Relaxed point defects in HfNb2C2 (Immm)

Each is one defect in a periodic cell, named by the atoms that it adds and removes. Nearby atoms may have rearranged, and its site needn't be the most stable one. Unless it was free, the lattice is the bulk crystal's, which may come from another functional.

One interstitial S atom (C30Hf15Nb30S), relaxed in r2SCAN with the lattice free:
76
Lattice="0 0 9.9197 -8.0621 -6.5734 -4.9598 8.0621 -6.5734 4.9598" pbc="T T T"
C -6.419 -6.576 -3.346
Nb -4.848 -6.576 -1.848
C -4.842 -8.767 -1.641
C -4.842 -4.384 -1.641
Hf -3.225 -8.78 -0.008
Hf -3.225 -4.371 -0.008
C -4.842 -8.767 1.625
C -1.608 -8.757 1.618
C 1.626 -8.767 1.625
C -4.842 -4.384 1.625
C -1.608 -4.395 1.618
C 1.626 -4.384 1.625
Nb 1.613 -10.957 1.835
Nb -1.608 -10.932 1.817
Nb -4.848 -6.576 1.833
Nb -1.608 -6.576 1.814
Nb 1.631 -6.576 1.833
Nb -1.608 -2.219 1.817
Nb 1.613 -2.194 1.835
Nb 3.233 -8.768 3.109
Nb -3.225 -8.743 3.091
Nb 0.009 -8.743 3.091
Nb -3.225 -4.409 3.091
Nb 0.009 -4.409 3.091
Nb 3.233 -4.384 3.109
Nb 0 -0.002 3.083
C -0.002 -10.941 3.302
C -6.419 -6.576 3.331
C -3.224 -6.576 3.302
C 0.007 -6.576 3.302
C 3.203 -6.576 3.331
C -0.002 -2.211 3.302
Hf 1.619 -10.886 4.952
Hf -1.608 -10.699 4.952
Hf -8.052 -6.576 4.952
Hf -4.82 -6.576 4.952
Hf -1.608 -6.576 4.952
Hf 1.604 -6.576 4.952
Hf 4.836 -6.576 4.952
Hf -1.608 -2.452 4.952
Hf 1.619 -2.265 4.952
C -0.002 -10.941 6.603
C -3.224 -6.576 6.602
C 0.007 -6.576 6.602
C 3.203 -6.576 6.573
C 6.454 -6.576 6.58
C -0.002 -2.211 6.603
Nb 3.233 -8.768 6.795
Nb -3.225 -8.743 6.813
Nb 0.009 -8.743 6.813
Nb -3.225 -4.409 6.813
Nb 0.009 -4.409 6.813
Nb 3.233 -4.384 6.795
Nb 0 -0.002 6.821
Nb 4.846 -6.576 8.043
Nb 1.613 -10.957 8.069
Nb -1.608 -10.932 8.088
Nb -1.608 -6.576 8.091
Nb 1.631 -6.576 8.071
Nb -1.608 -2.219 8.088
Nb 1.613 -2.194 8.069
C -1.608 -8.757 8.287
C 1.626 -8.767 8.279
C 4.847 -8.784 8.261
C -1.608 -4.395 8.287
C 1.626 -4.384 8.279
C 4.847 -4.367 8.261
Hf 0.009 -8.78 9.912
Hf 3.226 -8.839 9.912
S 6.454 -6.576 9.912
Hf 0.009 -4.371 9.912
Hf 3.226 -4.313 9.912
C 4.847 -8.784 11.563
C 4.847 -4.367 11.563
Nb 4.846 -6.576 11.781
C 6.454 -6.576 13.244
